Relaxed structures from a DFT study of these cases:
- a Si dangling bond (backed by three Si) with added F near the interface of Si2N2O on Si(001)
- a Si dangling bond (backed by three Si) near the interface of Si2N2O on Si(001)

They can include metastable forms and reference structures, such as a clean host or a free molecule. Learned potentials proposed many of the starting structures, and made any amorphous part.

A periodic cell (FH8N50O25Si161, charge -1), relaxed in r2SCAN:
245
Lattice="11.5491 0 0 0 11.5491 0 -0.0578 0.2343 28.0609" pbc="T T T"
O 7.359 7.474 0.103
N 11.326 0.231 0.168
N 3.502 3.335 0.353
Si 9.489 3.911 0.715
Si 6.537 11.481 0.674
Si 1.383 0.331 0.895
Si 5.106 3.699 0.91
Si 5.893 7.629 0.867
Si 1.365 7.767 0.913
Si 9.7 0.097 0.987
Si 10.478 7.806 0.99
Si 2.076 4.022 1.14
Si 1.899 9.808 2.04
Si 5.823 1.814 2.092
Si 9.622 5.866 2.071
Si 5.967 9.642 2.099
Si 9.524 2.066 2.243
Si 5.592 5.702 2.175
Si 9.757 9.673 2.25
Si 1.673 2.085 2.412
Si 1.923 5.978 2.366
Si 7.647 5.815 3.44
Si 3.903 9.757 3.375
Si 3.818 1.923 3.472
Si 7.627 1.986 3.586
Si 11.468 5.77 3.591
Si 7.789 9.617 3.574
Si 0.091 9.747 3.616
Si 11.355 2.045 3.735
Si 3.836 5.921 3.679
Si 3.845 0.056 4.87
Si 3.832 3.88 4.868
Si 7.667 3.937 4.884
Si 7.696 7.698 4.914
Si 11.523 7.757 4.907
Si 3.884 7.886 4.9
Si 7.713 11.584 4.913
Si 11.501 0.082 5.004
Si 11.472 3.946 5.048
Si 5.744 3.936 6.245
Si 1.93 7.77 6.227
Si 1.932 0.086 6.253
Si 5.77 0.056 6.253
Si 1.925 3.893 6.275
Si 9.53 3.935 6.328
Si 5.782 7.805 6.296
Si 9.609 7.772 6.314
Si 9.584 11.57 6.354
Si 5.759 2.008 7.605
Si 1.936 5.833 7.611
Si 5.734 5.841 7.633
Si 1.922 9.696 7.557
Si 1.917 1.989 7.652
Si 9.572 1.995 7.654
Si 9.58 5.839 7.678
Si 5.794 9.722 7.665
Si 9.676 9.673 7.743
Si 3.847 2.021 8.995
Si 7.653 2.004 9.013
Si 11.512 2.022 8.992
Si -0.004 5.784 8.977
Si 3.824 5.818 9.015
Si 7.648 5.836 9.026
Si 3.84 9.713 8.978
Si 7.7 9.72 9.033
Si 0.146 9.696 9.119
F 1.717 9.731 10.203
Si 11.51 7.67 10.333
Si 3.818 7.753 10.327
Si 3.828 0.125 10.36
Si 7.645 0.111 10.403
Si 11.477 0.154 10.377
Si -0.004 3.902 10.399
Si 3.81 3.904 10.415
Si 7.658 3.902 10.412
Si 7.632 7.772 10.355
Si 9.587 7.714 11.644
Si 9.581 0.127 11.737
Si 1.889 0.184 11.737
Si 1.9 7.743 11.707
Si 5.709 7.721 11.702
Si 5.714 0.131 11.765
Si 1.893 3.898 11.827
Si 5.729 3.882 11.792
Si 9.608 3.896 11.765
Si 9.624 9.659 12.94
Si 1.901 9.746 12.971
Si 5.685 9.676 12.982
Si 5.745 5.815 13.119
Si 1.93 5.868 13.126
Si 9.565 5.856 13.072
Si 9.646 1.99 13.192
Si 1.895 2.001 13.275
Si 5.718 2.01 13.258
Si 7.664 9.545 14.197
Si -0.004 9.827 14.287
Si 11.493 5.986 14.393
Si 3.767 9.702 14.35
Si 7.727 1.946 14.54
Si 3.853 5.796 14.521
Si 7.671 5.772 14.482
Si 3.79 1.997 14.719
Si 11.516 2.046 14.696
Si 7.658 11.367 15.594
Si 3.779 7.804 15.725
Si 7.595 7.754 15.732
Si -0.027 7.995 15.668
Si 7.815 3.889 15.919
Si -0.007 4.189 15.859
Si 3.801 11.45 15.916
Si 11.433 11.497 15.945
Si 3.812 4.007 16.102
Si 9.554 8.219 16.911
Si 5.848 10.696 16.9
Si 1.852 7.869 17.079
Si 5.649 8.18 17.067
Si 5.893 3.676 17.237
Si 9.365 11.12 17.169
Si 9.735 4.417 17.334
Si 1.796 4.645 17.328
Si 1.826 11.111 17.254
O 9.282 1.012 18.006
N 1.687 6.306 18.034
N 1.904 9.45 17.982
N 9.101 9.59 18.061
N 6.083 2.198 18.277
H 10.075 3.355 18.306
O 5.321 7.274 18.445
O 1.49 3.513 18.502
Si 9.764 6.58 18.466
N 1.93 0.664 18.607
N 6.311 4.698 18.639
Si 6.157 0.498 18.727
N 8.258 7.153 19.103
Si 1.727 2.208 19.421
Si 5.503 5.982 19.43
Si 8.849 1.462 19.489
Si 6.642 3.268 19.516
Si 8.299 8.849 19.481
N 11.018 7.047 19.649
N 4.858 11.217 19.612
Si 3.316 0.346 19.71
Si 1.113 6.557 19.682
Si 1.655 9.457 19.683
N 7.5 0.48 19.881
H 7.919 6.675 19.933
O 6.817 9.387 19.941
N 3.372 2.054 19.969
N 8.241 3.018 19.979
N 4.107 5.141 20.004
O 0.077 9.659 20.033
N 2.105 7.913 20.343
O 10.123 1.171 20.45
N 2.518 10.631 20.606
Si 4.116 3.416 20.666
Si 10.846 8.403 20.723
N 1.335 5.317 20.789
O 6.269 6.476 20.842
Si 5.511 10.014 20.751
N 0.807 2.489 20.943
O 5.709 3.126 20.856
N 9.227 8.789 20.949
Si 2.995 5.475 21.247
N 4.726 8.593 21.439
Si 7.494 0.337 21.595
Si 10.846 2.068 21.595
Si 8.432 3.266 21.692
O 10.044 3.497 21.795
Si 1.338 3.903 21.787
Si 3.073 8.131 21.809
N 3.054 3.88 21.88
N 6.028 11.134 21.994
H 7.692 4.438 22.138
Si 5.907 7.456 22.113
O -0.021 8.199 22.189
Si 2.417 10.779 22.278
N 8.716 10.979 22.341
N 8.036 1.771 22.498
N 3.051 6.584 22.523
Si 8.684 9.296 22.486
O 3.609 11.731 22.719
N 7.166 8.481 22.754
O 1.07 11.423 22.844
N 2.588 9.261 22.989
Si 5.129 0.323 23.219
N 10.75 1.423 23.219
Si 9.135 0.716 23.415
N 5.166 2.034 23.385
H 6.046 2.532 23.421
N 0.804 4.26 23.439
N 5.378 6.39 23.47
H 6.784 8.82 23.639
Si 11.099 8.075 23.748
Si 0.81 1.085 23.893
O 7.945 6.065 23.861
N 10.531 6.498 23.934
N 9.733 9.126 23.919
N 2.198 2.123 23.961
Si 3.772 5.975 23.996
Si 3.872 2.606 24.303
N 3.493 4.314 24.444
Si 11.316 5.102 24.425
Si 6.525 5.963 24.611
Si 2.193 9.362 24.645
Si 1.887 3.676 24.671
Si 9.208 5.942 24.819
N 0.878 8.218 24.849
N 5.397 11.351 24.815
N 8.515 11.563 24.907
N 9.869 4.351 25.01
H 1.78 10.698 24.953
H 5.21 10.404 25.119
O 6.552 4.457 25.209
Si 9.203 10.034 25.284
N 3.207 6.787 25.413
O 0.563 0.715 25.455
O 3.456 9.299 25.737
O 6.436 7.1 25.781
N 0.667 5.535 25.875
Si 1.51 6.985 25.88
N 4.122 2.072 25.97
Si 5.41 0.966 26.072
N 6.855 1.948 26.139
O 8.073 9.186 26.107
O 8.919 6.683 26.238
N 9.787 1.738 26.318
N 1.627 3.24 26.336
O 10.412 10.49 26.282
Si 8.251 0.978 26.371
Si 9.755 3.432 26.441
Si 10.974 0.479 26.547
Si 6.869 3.617 26.589
Si 7.701 7.699 26.607
Si 3.55 7.947 26.654
Si 2.938 2.433 27.147
Si 0.792 4.42 27.261
N 8.362 3.882 27.355
N 1.99 7.675 27.394
O 5.444 11.645 27.457
O 5.769 4.238 27.556
H 10.025 8.184 27.636
N 10.781 3.982 27.689
O 4.722 8.03 27.726
O 2.404 1.011 27.785
N 8.139 0.284 28.001

A periodic cell (FH8N50O25Si161, charge -1), relaxed in r2SCAN:
245
Lattice="11.5491 0 0 0 11.5491 0 -0.0578 0.2343 28.0609" pbc="T T T"
O 7.355 7.473 0.103
N 11.321 0.231 0.168
N 3.495 3.334 0.352
Si 9.481 3.911 0.713
Si 6.531 11.481 0.675
Si 1.377 0.331 0.896
Si 5.098 3.699 0.911
Si 5.889 7.628 0.868
Si 1.359 7.766 0.912
Si 9.693 0.097 0.986
Si 10.472 7.806 0.99
Si 2.07 4.021 1.14
Si 1.894 9.807 2.04
Si 5.813 1.813 2.094
Si 9.612 5.866 2.07
Si 5.959 9.642 2.099
Si 9.513 2.066 2.241
Si 5.583 5.702 2.177
Si 9.748 9.672 2.25
Si 1.667 2.085 2.412
Si 1.916 5.977 2.366
Si 7.637 5.814 3.441
Si 3.895 9.756 3.378
Si 3.809 1.92 3.477
Si 7.617 1.986 3.586
Si 11.459 5.766 3.587
Si 7.779 9.616 3.574
Si 0.084 9.747 3.614
Si 11.345 2.048 3.73
Si 3.828 5.923 3.683
Si 3.836 0.052 4.876
Si 3.833 3.88 4.868
Si 7.671 3.936 4.885
Si 7.663 7.699 4.915
Si 11.512 7.753 4.9
Si 3.874 7.887 4.906
Si 7.68 11.583 4.913
Si 11.491 0.085 4.997
Si 11.474 3.946 5.048
Si 5.75 3.936 6.241
Si 1.913 7.767 6.226
Si 1.915 0.084 6.252
Si 1.928 3.892 6.275
Si 9.537 3.934 6.333
Si 5.76 7.827 6.32
Si 9.586 7.75 6.292
Si 5.748 11.583 6.275
Si 9.562 11.59 6.331
Si 5.767 2.008 7.598
Si 1.943 5.832 7.611
Si 5.74 5.841 7.626
Si 1.866 9.693 7.552
Si 1.926 1.987 7.652
Si 9.58 1.994 7.662
Si 9.587 5.839 7.686
Si 5.654 9.723 7.724
Si 9.537 9.673 7.685
Si 3.863 2.042 8.99
Si 7.657 2.004 9.013
Si 11.528 2 8.998
Si 0.01 5.802 8.983
Si 3.838 5.798 9.011
Si 7.651 5.836 9.027
Si 7.61 9.72 9.034
Si 11.511 9.691 8.974
Si 3.657 9.717 9.122
F 2.114 9.742 10.19
Si 0.017 7.726 10.314
Si 3.877 7.698 10.345
Si -0.01 0.093 10.357
Si 7.673 0.111 10.404
Si 3.893 0.185 10.383
Si 0.003 3.9 10.396
Si 3.817 3.904 10.419
Si 7.665 3.902 10.412
Si 7.658 7.771 10.356
Si 9.63 7.726 11.627
Si 9.627 0.111 11.718
Si 1.937 0.185 11.738
Si 1.944 7.74 11.707
Si 5.753 7.707 11.721
Si 5.761 0.146 11.788
Si 1.896 3.897 11.828
Si 5.739 3.881 11.795
Si 9.618 3.894 11.763
Si 9.639 9.657 12.941
Si 1.917 9.746 12.97
Si 5.7 9.676 12.982
Si 5.762 5.807 13.133
Si 1.919 5.866 13.127
Si 9.581 5.862 13.059
Si 9.663 1.982 13.18
Si 1.887 2 13.277
Si 5.736 2.018 13.273
Si 7.677 9.543 14.197
Si 3.782 9.701 14.349
Si 0.011 9.827 14.288
Si 11.493 5.983 14.401
Si 7.748 1.945 14.541
Si 3.854 5.797 14.515
Si 7.692 5.769 14.483
Si -0.031 2.047 14.703
Si 3.793 1.994 14.715
Si 7.669 11.365 15.593
Si 3.785 7.803 15.724
Si 7.606 7.751 15.732
Si -0.019 7.995 15.67
Si 7.836 3.886 15.924
Si -0.005 4.188 15.866
Si 3.808 11.449 15.916
Si 11.44 11.496 15.946
Si 3.816 4.006 16.096
Si 9.561 8.218 16.913
Si 5.856 10.694 16.897
Si 1.859 7.868 17.08
Si 5.657 8.177 17.065
Si 5.902 3.674 17.231
Si 9.371 11.119 17.17
Si 9.745 4.414 17.348
Si 1.803 4.644 17.328
Si 1.832 11.11 17.254
O 9.287 1.01 18.007
N 1.693 6.305 18.035
N 1.91 9.449 17.983
N 9.106 9.589 18.063
N 6.087 2.196 18.273
H 10.089 3.355 18.321
O 5.326 7.272 18.443
O 1.499 3.512 18.503
Si 9.77 6.58 18.47
N 1.935 0.663 18.607
N 6.313 4.696 18.635
Si 6.161 0.496 18.725
N 8.262 7.152 19.105
Si 1.731 2.207 19.421
Si 5.507 5.98 19.428
Si 8.852 1.461 19.489
Si 6.643 3.266 19.512
Si 8.303 8.848 19.481
N 4.861 11.214 19.608
Si 3.32 0.345 19.71
Si 1.117 6.557 19.682
N 11.023 7.049 19.651
Si 1.658 9.457 19.683
N 7.502 0.479 19.88
H 7.922 6.674 19.934
O 6.82 9.385 19.941
N 3.375 2.052 19.972
N 8.242 3.017 19.978
N 4.11 5.14 20.004
O 0.081 9.66 20.034
N 2.108 7.913 20.343
O 10.125 1.169 20.45
N 2.521 10.63 20.607
Si 4.119 3.415 20.667
Si 10.849 8.405 20.724
Si 5.513 10.012 20.749
N 1.337 5.315 20.787
O 6.271 6.474 20.841
N 0.809 2.488 20.942
O 5.712 3.124 20.854
N 9.23 8.789 20.95
Si 2.997 5.474 21.246
N 4.727 8.592 21.438
Si 7.494 0.338 21.594
Si 10.848 2.068 21.595
Si 8.433 3.266 21.691
O 10.045 3.496 21.794
Si 1.339 3.903 21.786
Si 3.075 8.13 21.81
N 3.056 3.879 21.88
N 6.027 11.135 21.992
H 7.694 4.439 22.135
Si 5.908 7.455 22.112
O -0.019 8.2 22.191
Si 2.418 10.778 22.28
N 8.715 10.979 22.341
N 8.036 1.772 22.497
N 3.051 6.583 22.522
Si 8.684 9.295 22.486
O 3.608 11.731 22.721
N 7.166 8.48 22.754
O 1.07 11.422 22.845
N 2.59 9.26 22.99
Si 5.129 0.324 23.219
N 10.75 1.423 23.219
Si 9.134 0.716 23.414
N 5.165 2.035 23.385
H 6.043 2.534 23.42
N 0.803 4.26 23.436
N 5.377 6.389 23.469
H 6.783 8.821 23.637
Si 11.097 8.075 23.749
Si 0.809 1.083 23.894
O 7.943 6.063 23.862
N 10.529 6.498 23.934
N 9.732 9.126 23.919
N 2.195 2.123 23.961
Si 3.771 5.974 23.996
Si 3.869 2.605 24.303
N 3.491 4.314 24.445
Si 11.313 5.101 24.422
Si 6.523 5.962 24.611
Si 2.191 9.361 24.646
Si 1.884 3.677 24.672
Si 9.206 5.942 24.819
N 0.876 8.218 24.849
N 5.396 11.35 24.815
N 8.512 11.563 24.906
N 9.867 4.351 25.008
H 1.778 10.697 24.952
H 5.206 10.404 25.118
O 6.545 4.456 25.21
Si 9.2 10.033 25.284
N 3.205 6.787 25.411
O 0.56 0.713 25.455
O 3.453 9.299 25.739
O 6.433 7.099 25.782
N 0.666 5.533 25.872
Si 1.508 6.983 25.879
N 4.118 2.07 25.97
Si 5.406 0.965 26.072
N 6.851 1.947 26.139
O 8.07 9.185 26.106
O 8.917 6.682 26.238
N 9.783 1.737 26.318
N 1.621 3.238 26.336
O 10.408 10.49 26.284
Si 8.247 0.977 26.37
Si 9.751 3.432 26.44
Si 10.97 0.479 26.547
Si 6.864 3.616 26.589
Si 7.699 7.699 26.608
Si 3.547 7.946 26.655
Si 2.932 2.431 27.147
Si 0.787 4.419 27.26
N 8.357 3.883 27.352
N 1.986 7.672 27.394
O 5.438 11.645 27.457
O 5.765 4.236 27.558
H 10.018 8.184 27.636
N 10.775 3.983 27.688
O 4.718 8.027 27.727
O 2.399 1.009 27.785
N 8.133 0.283 28.001

A periodic cell (FH8N50O25Si161, charge +1), relaxed in r2SCAN:
245
Lattice="11.5491 0 0 0 11.5491 0 -0.0578 0.2343 28.0609" pbc="T T T"
O 7.357 7.472 0.108
N 11.314 0.232 0.169
N 3.488 3.337 0.355
Si 9.48 3.911 0.704
Si 6.527 11.478 0.66
Si 1.368 0.336 0.888
Si 5.088 3.701 0.908
Si 5.889 7.628 0.859
Si 1.355 7.77 0.9
Si 9.688 0.099 0.978
Si 10.467 7.81 0.982
Si 2.061 4.027 1.131
Si 1.884 9.81 2.03
Si 5.791 1.804 2.081
Si 9.606 5.872 2.063
Si 5.95 9.644 2.088
Si 9.508 2.065 2.238
Si 5.57 5.708 2.174
Si 9.743 9.675 2.243
Si 1.652 2.091 2.401
Si 1.905 5.983 2.357
Si 7.626 5.813 3.428
Si 3.884 9.76 3.363
Si 3.787 1.918 3.464
Si 7.596 1.985 3.56
Si 11.454 5.775 3.583
Si 7.77 9.621 3.557
Si 0.078 9.75 3.605
Si 11.34 2.044 3.731
Si 3.81 5.928 3.676
Si 3.809 3.879 4.849
Si 3.809 0.05 4.866
Si 7.632 3.927 4.862
Si 7.652 7.705 4.89
Si 11.51 7.766 4.899
Si 3.849 7.899 4.895
Si 7.673 11.588 4.889
Si 11.493 0.077 5.001
Si 11.453 3.95 5.036
Si 5.734 0.071 6.236
Si 5.715 3.935 6.229
Si 1.904 7.788 6.246
Si 1.91 0.081 6.281
Si 9.551 0.063 6.31
Si 1.908 3.894 6.255
Si 9.497 3.906 6.291
Si 9.572 7.75 6.267
Si 5.743 7.806 6.285
Si 1.914 2.003 7.644
Si 5.75 2.015 7.595
Si 1.915 5.836 7.586
Si 5.691 5.84 7.615
Si 9.497 5.814 7.617
Si 1.887 9.698 7.63
Si 5.731 9.735 7.639
Si 9.518 9.685 7.644
Si 9.569 1.998 7.664
Si 11.479 5.739 8.869
Si 3.842 2.03 8.982
Si 7.643 2.012 9.004
Si 11.528 2.017 8.995
Si 3.788 5.803 9.01
Si 7.597 5.826 9.011
Si 3.808 9.739 9.012
Si 7.615 9.738 9.04
Si 11.493 9.757 8.956
Si 11.101 7.719 10.011
Si 3.853 7.762 10.296
Si 7.522 7.771 10.322
Si 3.842 0.142 10.363
Si 7.648 0.129 10.402
Si 11.52 0.111 10.374
Si -0.012 3.922 10.406
Si 3.823 3.902 10.42
Si 7.65 3.904 10.407
F 0.766 7.489 11.264
Si 9.434 7.74 11.615
Si 9.601 0.122 11.725
Si 1.924 0.184 11.715
Si 5.687 7.727 11.744
Si 5.727 0.138 11.778
Si 1.913 3.921 11.821
Si 5.737 3.881 11.8
Si 9.604 3.897 11.756
Si 2.327 7.767 12.016
Si 9.639 9.665 12.926
Si 9.602 5.866 13.038
Si 5.718 9.693 13
Si 1.972 9.822 13.033
Si 5.779 5.804 13.137
Si 9.661 1.992 13.181
Si 1.897 2.011 13.269
Si 5.729 2.014 13.267
Si 2.055 5.804 13.261
Si 7.696 9.546 14.213
Si 0.012 9.813 14.282
Si -0.021 6.011 14.384
Si 3.839 9.726 14.406
Si 7.744 1.945 14.537
Si 7.721 5.781 14.478
Si 3.958 5.761 14.625
Si -0.026 2.047 14.693
Si 3.804 1.989 14.725
Si 7.682 11.373 15.601
Si 7.622 7.754 15.742
Si 0.001 7.998 15.68
Si 0.011 4.201 15.847
Si 3.812 7.807 15.756
Si 7.837 3.892 15.915
Si 11.453 11.496 15.938
Si 3.833 11.466 15.961
Si 3.835 3.968 16.155
Si 9.577 8.225 16.919
Si 5.884 10.698 16.923
Si 1.875 7.869 17.097
Si 5.683 8.185 17.09
Si 9.385 11.124 17.179
Si 5.923 3.661 17.257
Si 9.752 4.423 17.33
Si 1.805 4.646 17.343
Si 1.84 11.11 17.268
O 9.308 1.011 18.011
N 1.698 6.307 18.035
N 1.916 9.45 17.983
N 9.12 9.594 18.056
N 6.12 2.193 18.28
H 10.102 3.346 18.279
O 5.344 7.266 18.444
O 1.478 3.505 18.493
Si 9.784 6.583 18.476
N 1.934 0.665 18.608
N 6.335 4.694 18.642
Si 6.182 0.5 18.748
N 8.272 7.159 19.09
Si 1.733 2.209 19.427
Si 5.523 5.976 19.441
Si 8.874 1.459 19.5
Si 6.669 3.265 19.528
Si 8.312 8.853 19.487
N 4.872 11.218 19.609
Si 3.329 0.349 19.714
Si 1.127 6.559 19.695
N 11.031 7.046 19.653
Si 1.663 9.459 19.691
N 7.524 0.476 19.888
H 7.922 6.679 19.915
O 6.825 9.389 19.926
N 3.385 2.06 19.953
N 8.269 3.018 19.982
N 4.124 5.138 20.003
O 0.083 9.657 20.024
N 2.116 7.915 20.343
O 10.148 1.164 20.453
N 2.527 10.634 20.603
Si 4.133 3.412 20.669
Si 10.855 8.406 20.729
N 1.353 5.309 20.784
O 6.291 6.474 20.843
Si 5.524 10.01 20.755
N 0.824 2.485 20.945
O 5.725 3.118 20.856
N 9.235 8.787 20.951
Si 3.012 5.471 21.249
N 4.738 8.588 21.433
Si 7.509 0.337 21.604
Si 10.863 2.063 21.604
Si 8.454 3.268 21.701
O 10.066 3.494 21.799
Si 1.352 3.901 21.791
Si 3.086 8.131 21.813
N 3.07 3.876 21.88
N 6.039 11.136 21.992
H 7.712 4.442 22.137
Si 5.918 7.453 22.118
O -0.011 8.204 22.191
Si 2.428 10.783 22.278
N 8.73 10.978 22.344
N 8.052 1.772 22.5
N 3.057 6.583 22.522
Si 8.691 9.295 22.492
O 3.619 0.196 22.695
N 7.17 8.488 22.752
O 1.079 11.422 22.845
N 2.606 9.266 22.99
Si 5.134 0.328 23.215
N 10.762 1.421 23.226
Si 9.148 0.715 23.419
N 5.176 2.038 23.389
H 6.056 2.535 23.433
N 0.811 4.261 23.436
N 5.382 6.39 23.471
H 6.773 8.852 23.62
Si 11.103 8.076 23.751
Si 0.82 1.079 23.899
O 7.944 6.067 23.866
N 10.533 6.499 23.93
N 9.737 9.123 23.923
N 2.204 2.121 23.962
Si 3.776 5.975 23.997
Si 3.878 2.608 24.303
N 3.496 4.315 24.446
Si 11.316 5.101 24.418
Si 6.525 5.962 24.615
Si 2.2 9.366 24.645
Si 1.891 3.675 24.669
Si 9.21 5.946 24.82
N 0.883 8.223 24.847
N 5.389 11.348 24.81
N 8.515 11.56 24.907
N 9.87 4.352 25.007
H 1.793 10.704 24.95
H 5.199 10.402 25.113
O 6.545 4.455 25.213
Si 9.202 10.029 25.287
N 3.207 6.785 25.414
O 0.568 0.711 25.462
O 3.459 9.299 25.74
O 6.432 7.094 25.79
N 0.661 5.539 25.873
Si 1.51 6.986 25.875
N 4.12 2.074 25.973
Si 5.403 0.962 26.066
N 6.849 1.944 26.144
O 8.071 9.185 26.113
O 8.921 6.683 26.242
N 9.783 1.736 26.32
N 1.621 3.24 26.334
O 10.408 10.487 26.289
Si 8.246 0.976 26.365
Si 9.752 3.432 26.435
Si 10.969 0.476 26.542
Si 6.862 3.614 26.589
Si 7.7 7.697 26.607
Si 3.55 7.946 26.65
Si 2.93 2.433 27.142
Si 0.783 4.423 27.25
N 8.357 3.88 27.354
N 1.986 7.675 27.393
O 5.434 11.636 27.45
O 5.771 4.237 27.568
H 10.009 8.193 27.632
N 10.775 3.982 27.69
O 4.714 8.028 27.732
O 2.398 1.014 27.791
N 8.129 0.282 28.002

A periodic cell (FH8N50O25Si161, net moment 1 μB), relaxed in r2SCAN:
245
Lattice="11.5491 0 0 0 11.5491 0 -0.0578 0.2343 28.0609" pbc="T T T"
O 7.356 7.471 0.107
N 11.312 0.228 0.164
N 3.489 3.331 0.356
Si 9.483 3.91 0.712
Si 6.532 11.48 0.674
Si 1.366 0.329 0.887
Si 5.091 3.694 0.915
Si 5.89 7.625 0.869
Si 1.349 7.765 0.904
Si 9.69 0.094 0.981
Si 10.467 7.805 0.985
Si 2.062 4.023 1.133
Si 1.88 9.806 2.029
Si 5.802 1.805 2.099
Si 9.612 5.867 2.068
Si 5.95 9.641 2.093
Si 9.514 2.061 2.238
Si 5.577 5.701 2.179
Si 9.743 9.67 2.245
Si 1.641 2.086 2.393
Si 1.901 5.978 2.358
Si 3.773 1.915 3.446
Si 7.635 5.807 3.432
Si 3.88 9.754 3.356
Si 7.617 1.986 3.579
Si 11.456 5.773 3.591
Si 7.775 9.617 3.559
Si 0.078 9.744 3.61
Si 11.339 2.037 3.736
Si 3.807 5.92 3.673
Si 3.789 0.054 4.847
Si 3.796 3.863 4.836
Si 7.664 3.934 4.886
Si 7.663 7.699 4.896
Si 11.514 7.762 4.912
Si 3.834 7.893 4.888
Si 7.688 11.579 4.9
Si 11.49 0.071 5.007
Si 11.458 3.944 5.042
Si 5.718 0.095 6.196
Si 5.709 3.904 6.193
Si 1.905 0.073 6.286
Si 1.91 3.892 6.263
Si 9.53 3.936 6.341
Si 9.581 7.748 6.287
Si 1.903 7.782 6.265
Si 5.735 7.8 6.261
Si 9.561 11.588 6.341
Si 5.652 5.808 7.546
Si 1.911 1.996 7.644
Si 5.748 2.008 7.595
Si 1.907 5.825 7.605
Si 1.863 9.698 7.644
Si 5.668 9.758 7.565
Si 9.575 1.992 7.668
Si 9.564 5.853 7.689
Si 9.544 9.658 7.688
Si 7.553 5.756 8.919
Si 7.543 9.797 8.937
Si 3.84 2.026 8.983
Si 7.649 2.004 9.01
Si 11.527 1.998 8.997
Si -0.008 5.798 8.998
Si 3.8 5.809 9.001
Si 3.801 9.73 9.001
Si 11.51 9.687 9.036
Si 7.223 7.764 10.042
Si 0.193 7.716 10.334
Si 3.865 7.761 10.3
Si -0.005 0.094 10.369
Si 3.832 0.132 10.359
Si 7.646 0.107 10.405
Si 0.002 3.894 10.405
Si 3.813 3.9 10.413
Si 7.643 3.905 10.414
F 8.838 7.824 10.725
Si 9.622 0.099 11.715
Si 1.923 0.172 11.729
Si 2.039 7.763 11.732
Si 5.722 0.138 11.769
Si 1.903 3.895 11.819
Si 5.726 3.872 11.791
Si 9.614 3.892 11.753
Si 5.693 7.726 11.752
Si 10.097 7.73 11.946
Si 5.719 9.697 12.994
Si 9.689 9.718 13.045
Si 1.946 9.758 12.97
Si 5.77 5.796 13.123
Si 9.62 5.8 13.131
Si 1.966 5.861 13.128
Si 9.66 1.98 13.174
Si 1.901 1.999 13.271
Si 5.724 2.01 13.263
Si 7.686 9.534 14.224
Si 0.071 9.862 14.345
Si 0.008 5.984 14.436
Si 3.806 9.71 14.363
Si 7.742 1.94 14.533
Si 3.884 5.799 14.534
Si 7.692 5.781 14.497
Si -0.021 2.046 14.699
Si 3.801 1.992 14.724
Si 7.675 11.371 15.603
Si 3.798 7.808 15.734
Si 0.004 8.003 15.691
Si 7.614 7.751 15.758
Si 7.84 3.883 15.92
Si 0.036 4.175 15.882
Si 3.82 11.454 15.931
Si 11.466 11.527 15.987
Si 3.83 4.003 16.106
Si 9.578 8.23 16.922
Si 5.865 10.697 16.911
Si 1.878 7.872 17.101
Si 5.664 8.184 17.082
Si 5.914 3.672 17.241
Si 9.381 11.127 17.18
Si 9.758 4.424 17.333
Si 1.852 11.118 17.28
Si 1.829 4.646 17.35
O 9.288 1.018 18.009
N 1.709 6.309 18.045
N 1.926 9.454 17.994
N 9.116 9.597 18.064
N 6.098 2.199 18.28
H 10.094 3.356 18.299
O 5.332 7.271 18.447
O 1.527 3.513 18.518
Si 9.785 6.586 18.474
N 1.953 0.666 18.625
N 6.324 4.699 18.636
Si 6.171 0.501 18.739
N 8.272 7.159 19.094
Si 1.75 2.209 19.442
Si 5.515 5.98 19.438
Si 8.861 1.465 19.497
Si 6.657 3.271 19.52
Si 8.311 8.852 19.488
N 4.873 11.21 19.612
Si 3.335 0.345 19.731
Si 1.127 6.56 19.696
N 11.033 7.05 19.655
Si 1.668 9.459 19.697
N 7.512 0.482 19.886
H 7.923 6.677 19.919
O 6.827 9.387 19.939
N 3.394 2.051 19.988
N 8.257 3.023 19.98
N 4.12 5.14 20.01
O 0.088 9.661 20.034
O 10.139 1.17 20.448
N 2.116 7.915 20.351
N 2.533 10.629 20.618
Si 4.134 3.416 20.683
Si 10.858 8.408 20.73
N 1.346 5.314 20.792
O 6.287 6.476 20.842
Si 5.523 10.01 20.759
N 0.821 2.488 20.95
O 5.728 3.131 20.862
N 9.237 8.788 20.952
Si 3.006 5.475 21.253
N 4.736 8.589 21.441
Si 7.502 0.339 21.602
Si 10.858 2.067 21.599
Si 8.446 3.27 21.697
O 10.059 3.496 21.795
Si 1.348 3.903 21.795
Si 3.084 8.132 21.82
N 3.065 3.882 21.888
N 6.035 11.137 21.997
H 7.708 4.444 22.14
Si 5.916 7.452 22.118
O -0.011 8.204 22.195
Si 2.426 10.779 22.291
N 8.724 10.98 22.341
N 8.046 1.773 22.498
N 3.055 6.584 22.528
Si 8.69 9.296 22.49
O 3.616 11.737 22.722
N 7.171 8.484 22.754
O 1.075 11.42 22.849
N 2.602 9.261 23
Si 5.135 0.325 23.225
N 10.757 1.422 23.221
Si 9.143 0.716 23.417
N 5.172 2.037 23.39
H 6.051 2.535 23.437
N 0.807 4.261 23.44
N 5.381 6.387 23.471
H 6.783 8.834 23.631
Si 11.102 8.076 23.753
Si 0.815 1.083 23.897
O 7.943 6.064 23.865
N 10.532 6.5 23.933
N 9.735 9.125 23.922
N 2.2 2.123 23.962
Si 3.775 5.973 24.001
Si 3.874 2.606 24.307
Si 11.315 5.101 24.422
N 3.494 4.314 24.451
Si 6.525 5.962 24.616
Si 1.888 3.676 24.674
Si 2.197 9.363 24.654
Si 9.208 5.944 24.821
N 5.398 11.348 24.82
N 0.88 8.22 24.853
N 8.513 11.561 24.905
N 9.868 4.352 25.009
H 1.786 10.701 24.958
H 5.204 10.403 25.123
O 6.545 4.456 25.217
Si 9.199 10.031 25.285
N 3.208 6.786 25.415
O 0.562 0.712 25.458
O 3.456 9.299 25.749
O 6.432 7.098 25.786
N 0.665 5.534 25.873
Si 1.51 6.983 25.879
N 4.118 2.07 25.974
Si 5.405 0.964 26.076
N 6.849 1.946 26.143
O 8.068 9.186 26.109
O 8.918 6.683 26.241
N 9.781 1.737 26.315
N 1.619 3.236 26.336
O 10.407 10.487 26.283
Si 8.245 0.976 26.367
Si 9.75 3.432 26.438
Si 10.966 0.477 26.542
Si 6.863 3.614 26.594
Si 7.698 7.698 26.609
Si 3.549 7.944 26.658
Si 2.929 2.428 27.146
Si 0.785 4.42 27.255
N 8.357 3.881 27.356
N 1.986 7.67 27.395
O 5.434 11.646 27.462
O 5.766 4.23 27.569
H 10.004 8.191 27.636
N 10.775 3.981 27.689
O 4.717 8.021 27.734
O 2.395 1.007 27.785
N 8.131 0.281 28
